Relaxed structures from a DFT study of BN(C(CH3)(NCH3))(CH3) adsorbed on Ru(0001)

They can include metastable forms and reference structures, such as a clean host or a free molecule. Learned potentials proposed many of the starting structures, and made any amorphous part.

A slab (BC4H9N2Ru64), relaxed in rev-vdW-DF2 with the first 32 atoms held:
80
Lattice="10.8425 0 0 -5.4212 9.3898 0 0 0 25" pbc="T T F"
Ru 0 1.565 6
Ru 2.711 1.565 6
Ru 5.421 1.565 6
Ru 8.132 1.565 6
Ru -1.355 3.912 6
Ru 1.355 3.912 6
Ru 4.066 3.912 6
Ru 6.777 3.912 6
Ru -2.711 6.26 6
Ru 0 6.26 6
Ru 2.711 6.26 6
Ru 5.421 6.26 6
Ru -4.066 8.607 6
Ru -1.355 8.607 6
Ru 1.355 8.607 6
Ru 4.066 8.607 6
Ru 1.355 0.783 8.138
Ru 4.066 0.783 8.138
Ru 6.777 0.783 8.138
Ru 9.487 0.783 8.138
Ru 0 3.13 8.138
Ru 2.711 3.13 8.138
Ru 5.421 3.13 8.138
Ru 8.132 3.13 8.138
Ru -1.355 5.477 8.138
Ru 1.355 5.477 8.138
Ru 4.066 5.477 8.138
Ru 6.777 5.477 8.138
Ru -2.711 7.825 8.138
Ru 0 7.825 8.138
Ru 2.711 7.825 8.138
Ru 5.421 7.825 8.138
Ru -0.007 1.548 10.285
Ru 8.15 1.546 10.285
Ru 2.719 1.563 10.274
Ru 5.424 1.561 10.276
Ru -1.346 3.907 10.259
Ru 1.358 3.905 10.271
Ru 4.073 3.902 10.266
Ru 6.782 3.905 10.274
Ru -2.705 6.257 10.261
Ru 0.005 6.258 10.264
Ru 2.72 6.254 10.267
Ru 5.422 6.251 10.265
Ru -4.06 8.618 10.251
Ru -1.348 8.604 10.264
Ru 1.369 8.614 10.254
Ru 4.072 8.605 10.271
Ru 1.385 0.794 12.336
Ru 4.064 0.767 12.331
Ru 6.74 0.783 12.332
Ru 0.037 3.149 12.32
Ru 2.711 3.13 12.331
Ru 5.421 3.131 12.329
Ru 8.112 3.153 12.324
Ru -1.349 5.496 12.317
Ru 1.355 5.478 12.33
Ru 4.069 5.455 12.332
Ru 6.768 5.49 12.329
Ru -2.722 7.822 12.331
Ru 0.018 7.828 12.33
Ru 2.62 7.767 12.365
Ru 5.521 7.769 12.353
Ru 9.472 0.854 12.584
B 4.102 8.421 13.705
H 8.215 3.15 14.46
N 9.3 1.335 14.652
H -0.88 3.341 14.844
C 9.074 2.713 15.039
N 4.063 8.526 15.161
H 4.214 6.473 15.392
C 9.355 0.408 15.598
C 4.147 7.36 16.034
H 8.775 2.833 16.092
H 3.251 7.265 16.667
H 5.047 7.396 16.667
C 9.279 0.705 17.067
H 8.265 1.03 17.35
H -0.863 1.504 17.345
H 4.102 9.207 17.659

A slab (BC4H9N2Ru64), relaxed in rev-vdW-DF2 with the first 32 atoms held:
80
Lattice="10.8425 0 0 -5.4212 9.3898 0 0 0 25" pbc="T T F"
Ru 0 1.565 6
Ru 2.711 1.565 6
Ru 5.421 1.565 6
Ru 8.132 1.565 6
Ru -1.355 3.912 6
Ru 1.355 3.912 6
Ru 4.066 3.912 6
Ru 6.777 3.912 6
Ru -2.711 6.26 6
Ru 0 6.26 6
Ru 2.711 6.26 6
Ru 5.421 6.26 6
Ru -4.066 8.607 6
Ru -1.355 8.607 6
Ru 1.355 8.607 6
Ru 4.066 8.607 6
Ru 1.355 0.783 8.138
Ru 4.066 0.783 8.138
Ru 6.777 0.783 8.138
Ru 9.487 0.783 8.138
Ru 0 3.13 8.138
Ru 2.711 3.13 8.138
Ru 5.421 3.13 8.138
Ru 8.132 3.13 8.138
Ru -1.355 5.477 8.138
Ru 1.355 5.477 8.138
Ru 4.066 5.477 8.138
Ru 6.777 5.477 8.138
Ru -2.711 7.825 8.138
Ru 0 7.825 8.138
Ru 2.711 7.825 8.138
Ru 5.421 7.825 8.138
Ru 0.006 1.558 10.274
Ru 2.72 1.559 10.259
Ru 5.424 1.557 10.271
Ru 8.139 1.555 10.266
Ru -1.355 3.903 10.265
Ru 1.361 3.91 10.261
Ru 4.071 3.911 10.264
Ru 6.786 3.906 10.267
Ru -2.705 6.258 10.271
Ru 0.005 6.271 10.251
Ru 2.718 6.257 10.264
Ru 5.435 6.267 10.253
Ru -4.047 8.588 10.285
Ru -1.363 8.591 10.285
Ru 1.363 8.605 10.274
Ru 4.069 8.604 10.276
Ru 1.336 0.805 12.324
Ru 4.103 0.801 12.32
Ru 6.777 0.782 12.331
Ru 9.487 0.783 12.329
Ru -0.009 3.143 12.329
Ru 2.717 3.148 12.317
Ru 5.421 3.131 12.33
Ru 8.134 3.108 12.332
Ru 1.344 5.475 12.331
Ru 4.084 5.481 12.33
Ru 0.03 7.836 12.336
Ru 2.709 7.81 12.331
Ru 5.384 7.825 12.332
Ru -1.256 5.422 12.353
Ru 6.686 5.42 12.365
Ru -2.725 7.896 12.583
B -2.676 6.073 13.705
H 1.448 0.805 14.463
N -2.892 8.378 14.652
H 3.197 0.993 14.841
C 2.308 0.367 15.04
N -2.713 6.178 15.161
H 8.268 4.125 15.392
C -2.835 7.45 15.598
C -2.632 5.012 16.035
H 2.013 0.487 16.093
H 7.318 4.923 16.672
H -1.728 5.043 16.662
C -2.904 7.748 17.068
H -2.202 8.548 17.34
H -3.915 8.074 17.356
H -2.655 6.862 17.658

A slab (BC4H9N2Ru64), relaxed in rev-vdW-DF2 with the first 32 atoms held:
80
Lattice="10.8425 0 0 -5.4212 9.3898 0 0 0 25" pbc="T T F"
Ru 0 1.565 6
Ru 2.711 1.565 6
Ru 5.421 1.565 6
Ru 8.132 1.565 6
Ru -1.355 3.912 6
Ru 1.355 3.912 6
Ru 4.066 3.912 6
Ru 6.777 3.912 6
Ru -2.711 6.26 6
Ru 0 6.26 6
Ru 2.711 6.26 6
Ru 5.421 6.26 6
Ru -4.066 8.607 6
Ru -1.355 8.607 6
Ru 1.355 8.607 6
Ru 4.066 8.607 6
Ru 1.355 0.783 8.138
Ru 4.066 0.783 8.138
Ru 6.777 0.783 8.138
Ru 9.487 0.783 8.138
Ru 0 3.13 8.138
Ru 2.711 3.13 8.138
Ru 5.421 3.13 8.138
Ru 8.132 3.13 8.138
Ru -1.355 5.477 8.138
Ru 1.355 5.477 8.138
Ru 4.066 5.477 8.138
Ru 6.777 5.477 8.138
Ru -2.711 7.825 8.138
Ru 0 7.825 8.138
Ru 2.711 7.825 8.138
Ru 5.421 7.825 8.138
Ru 4.077 3.902 10.249
Ru 5.423 6.247 10.246
Ru 0.003 1.557 10.265
Ru 2.723 1.57 10.272
Ru 5.426 1.555 10.276
Ru 8.144 1.555 10.272
Ru -1.352 3.91 10.271
Ru 1.362 3.908 10.267
Ru 6.782 3.914 10.273
Ru -2.719 6.243 10.278
Ru 2.71 6.243 10.258
Ru 0.002 6.26 10.269
Ru -4.046 8.636 10.252
Ru -1.337 8.603 10.271
Ru 1.362 8.614 10.286
Ru 4.075 8.624 10.258
Ru 1.388 0.815 12.33
Ru 4.069 0.783 12.333
Ru 6.758 0.805 12.341
Ru -0.003 3.121 12.34
Ru 2.717 3.143 12.324
Ru 5.432 3.112 12.325
Ru 8.142 3.128 12.336
Ru 1.311 5.445 12.326
Ru -1.347 5.472 12.335
Ru 0.003 7.827 12.334
Ru 5.539 7.802 12.348
Ru -2.654 7.854 12.313
Ru 9.477 0.856 12.427
Ru 4.017 5.474 12.369
Ru 6.717 5.505 12.432
Ru 2.671 7.763 12.368
B 4.133 8.622 13.693
N 5.832 6.622 14.046
C 4.44 6.244 14.324
N 3.626 7.507 14.489
H -3.255 7.477 14.853
C 6.627 7.065 15.203
H 4.921 4.386 15.264
H 3.231 4.867 15.488
C 4.261 5.245 15.451
H 2.152 8.597 15.489
H 1.935 6.829 15.58
C 2.677 7.64 15.603
H 6.092 7.855 15.76
H 6.84 6.217 15.873
H 4.516 5.672 16.438
H 3.206 7.627 16.569

A slab (BC4H9N2Ru64), relaxed in rev-vdW-DF2 with the first 32 atoms held:
80
Lattice="10.8425 0 0 -5.4212 9.3898 0 0 0 25" pbc="T T F"
Ru 0 1.565 6
Ru 2.711 1.565 6
Ru 5.421 1.565 6
Ru 8.132 1.565 6
Ru -1.355 3.912 6
Ru 1.355 3.912 6
Ru 4.066 3.912 6
Ru 6.777 3.912 6
Ru -2.711 6.26 6
Ru 0 6.26 6
Ru 2.711 6.26 6
Ru 5.421 6.26 6
Ru -4.066 8.607 6
Ru -1.355 8.607 6
Ru 1.355 8.607 6
Ru 4.066 8.607 6
Ru 1.355 0.783 8.138
Ru 4.066 0.783 8.138
Ru 6.777 0.783 8.138
Ru 9.487 0.783 8.138
Ru 0 3.13 8.138
Ru 2.711 3.13 8.138
Ru 5.421 3.13 8.138
Ru 8.132 3.13 8.138
Ru -1.355 5.477 8.138
Ru 1.355 5.477 8.138
Ru 4.066 5.477 8.138
Ru 6.777 5.477 8.138
Ru -2.711 7.825 8.138
Ru 0 7.825 8.138
Ru 2.711 7.825 8.138
Ru 5.421 7.825 8.138
Ru -0.004 1.567 10.275
Ru 2.725 1.563 10.277
Ru 5.42 1.566 10.275
Ru 8.133 1.564 10.278
Ru -1.346 3.906 10.263
Ru 1.363 3.909 10.27
Ru 4.072 3.91 10.264
Ru 6.781 3.898 10.275
Ru -2.719 6.255 10.26
Ru 0.006 6.261 10.269
Ru 2.719 6.263 10.268
Ru 5.432 6.264 10.266
Ru -4.057 8.597 10.261
Ru -1.35 8.608 10.264
Ru 1.364 8.606 10.262
Ru 4.085 8.6 10.264
Ru 6.79 0.777 12.321
Ru 9.457 0.794 12.326
Ru 8.143 3.131 12.332
Ru -0.013 3.152 12.331
Ru 2.716 3.171 12.326
Ru 5.424 3.153 12.326
Ru 6.773 5.444 12.331
Ru -1.362 5.482 12.329
Ru 1.361 5.486 12.329
Ru 4.077 5.492 12.336
Ru 0.005 7.8 12.324
Ru 2.734 7.832 12.337
Ru 4.053 0.778 12.416
Ru 1.343 0.889 12.359
Ru -2.618 7.763 12.373
Ru 5.367 7.798 12.411
B -3.978 8.594 13.664
N 3.838 0.742 14.538
N 1.519 0.309 14.674
H 5.912 0.477 14.676
H 10.292 0.112 14.904
C 2.732 0.746 15.236
C 5.104 0.95 15.257
H 5.338 2.025 15.338
C 0.287 0.553 15.461
H 0.101 1.631 15.572
H 5.099 0.483 16.254
H 0.343 0.067 16.447
C 2.681 1.225 16.66
H 1.856 1.939 16.785
H 3.603 1.734 16.948
H 2.501 0.393 17.36

A slab (BC4H9N2Ru64), relaxed in rev-vdW-DF2 with the first 32 atoms held:
80
Lattice="10.8425 0 0 -5.4212 9.3898 0 0 0 25" pbc="T T F"
Ru 0 1.565 6
Ru 2.711 1.565 6
Ru 5.421 1.565 6
Ru 8.132 1.565 6
Ru -1.355 3.912 6
Ru 1.355 3.912 6
Ru 4.066 3.912 6
Ru 6.777 3.912 6
Ru -2.711 6.26 6
Ru 0 6.26 6
Ru 2.711 6.26 6
Ru 5.421 6.26 6
Ru -4.066 8.607 6
Ru -1.355 8.607 6
Ru 1.355 8.607 6
Ru 4.066 8.607 6
Ru 1.355 0.783 8.138
Ru 4.066 0.783 8.138
Ru 6.777 0.783 8.138
Ru 9.487 0.783 8.138
Ru 0 3.13 8.138
Ru 2.711 3.13 8.138
Ru 5.421 3.13 8.138
Ru 8.132 3.13 8.138
Ru -1.355 5.477 8.138
Ru 1.355 5.477 8.138
Ru 4.066 5.477 8.138
Ru 6.777 5.477 8.138
Ru -2.711 7.825 8.138
Ru 0 7.825 8.138
Ru 2.711 7.825 8.138
Ru 5.421 7.825 8.138
Ru -1.346 3.892 10.247
Ru -2.707 6.257 10.245
Ru 0.007 1.555 10.273
Ru 2.721 1.56 10.27
Ru 5.425 1.564 10.275
Ru 8.137 1.559 10.271
Ru 1.355 3.91 10.259
Ru 4.073 3.911 10.269
Ru 6.774 3.914 10.267
Ru 5.438 6.246 10.277
Ru 0.018 6.253 10.258
Ru 2.716 6.262 10.262
Ru -4.053 8.613 10.272
Ru -1.358 8.616 10.264
Ru 1.365 8.599 10.282
Ru 4.062 8.612 10.277
Ru 1.362 0.802 12.331
Ru 4.066 0.792 12.336
Ru 6.778 0.786 12.334
Ru 9.485 0.797 12.334
Ru 0.013 3.099 12.327
Ru 2.7 3.143 12.335
Ru 5.421 3.139 12.334
Ru 8.123 3.097 12.321
Ru 4.047 5.47 12.332
Ru 2.721 7.837 12.34
Ru 5.387 7.846 12.312
Ru -1.394 5.42 12.359
Ru 1.429 5.455 12.398
Ru 6.805 5.535 12.404
Ru -2.74 7.812 12.373
Ru 0.005 7.9 12.354
B 0.075 6.206 13.761
N -3.164 6.614 14.065
C -1.975 5.838 14.398
N -0.77 6.6 14.812
H 5.967 7.631 14.782
H 7.769 4.067 15.003
C -4.006 7.081 15.181
C -2.215 4.669 15.342
H -1.327 4.023 15.375
H 6.46 6.232 15.774
H -3.445 7.769 15.836
C -0.601 7.346 16.045
H -1.223 8.255 16.048
H 0.452 7.648 16.125
H -2.428 5.015 16.371
H -0.866 6.73 16.92
